Relaxed structures: P-6m2 WN(0001) on Fm-3m Cu(111)

3 cells of WN(0001) on 4 of Cu(111), with [1-100] along [10-1]; the film is strained by +2.4% and +2.4% in the plane and −1.7% along its normal. The learned potential PET-MAD placed the film on the substrate, for up to three pairs of terminations. DFT then relaxed up to 6 Å on each side of the interface, with the rest of the substrate held and the rest of the film rigid, and the same atoms of each slab alone.

The interface (24 Cu, 12 N and 12 W atoms), relaxed in r2SCAN+rVV10:
48
Lattice="5.0479 0 0 -2.5239 4.3716 0 0 0 35.84" pbc="T T F"
Cu 1.262 0.724 6.904
Cu 3.787 0.724 6.904
Cu 0.001 2.909 6.904
Cu 2.525 2.909 6.904
Cu 0 1.452 8.931
Cu 2.524 1.452 8.931
Cu -1.262 3.638 8.931
Cu 1.262 3.638 8.931
Cu 0.005 0.002 10.964
Cu 2.529 0.002 10.964
Cu -1.257 2.188 10.964
Cu 1.267 2.188 10.964
Cu 1.285 0.727 13.012
Cu 3.802 0.73 13.017
Cu 0.01 2.907 13.011
Cu 2.533 2.921 13.015
Cu 0.046 1.421 15.073
Cu 2.566 1.494 15.074
Cu -1.237 3.644 15.07
Cu 1.244 3.635 15.072
Cu 2.466 0.136 17.132
Cu -1.083 2.189 17.133
Cu 2.469 4.239 17.134
Cu 1.284 2.188 17.158
W 0.482 0.813 19.371
W 2.868 2.197 19.364
W 0.491 3.569 19.365
N 2.14 0.708 20.768
N -0.439 2.196 20.767
N 2.14 3.688 20.78
W 0.449 0.754 22.136
W 2.947 2.193 22.128
W 0.447 3.636 22.129
N 2.119 0.741 23.562
N -0.407 2.197 23.561
N 2.117 3.653 23.561
W 0.432 0.74 24.959
W 2.956 2.197 24.959
W 0.432 3.655 24.959
N 2.115 0.74 26.292
N -0.409 2.197 26.292
N 2.115 3.654 26.292
W 0.433 0.741 27.848
W 2.957 2.198 27.848
W 0.433 3.655 27.848
N 2.115 0.745 28.941
N -0.409 2.202 28.941
N 2.115 3.659 28.941

The strained slab of P-6m2 WN(0001) alone (12 N and 12 W atoms), relaxed in r2SCAN+rVV10:
24
Lattice="5.0479 0 0 -2.5239 4.3716 0 0 0 23.04" pbc="T T F"
W 0.405 0.724 6.748
W 2.929 2.181 6.748
W 0.405 3.639 6.748
N 2.089 0.728 8.123
N -0.435 2.185 8.122
N 2.089 3.642 8.123
W 0.413 0.736 9.5
W 2.937 2.194 9.499
W 0.413 3.651 9.5
N 2.105 0.754 10.933
N -0.419 2.211 10.933
N 2.105 3.668 10.933
W 0.423 0.753 12.331
W 2.947 2.211 12.331
W 0.423 3.668 12.331
N 2.106 0.753 13.664
N -0.418 2.21 13.664
N 2.106 3.667 13.664
W 0.424 0.754 15.22
W 2.948 2.211 15.22
W 0.424 3.669 15.22
N 2.106 0.758 16.313
N -0.418 2.215 16.313
N 2.106 3.672 16.313
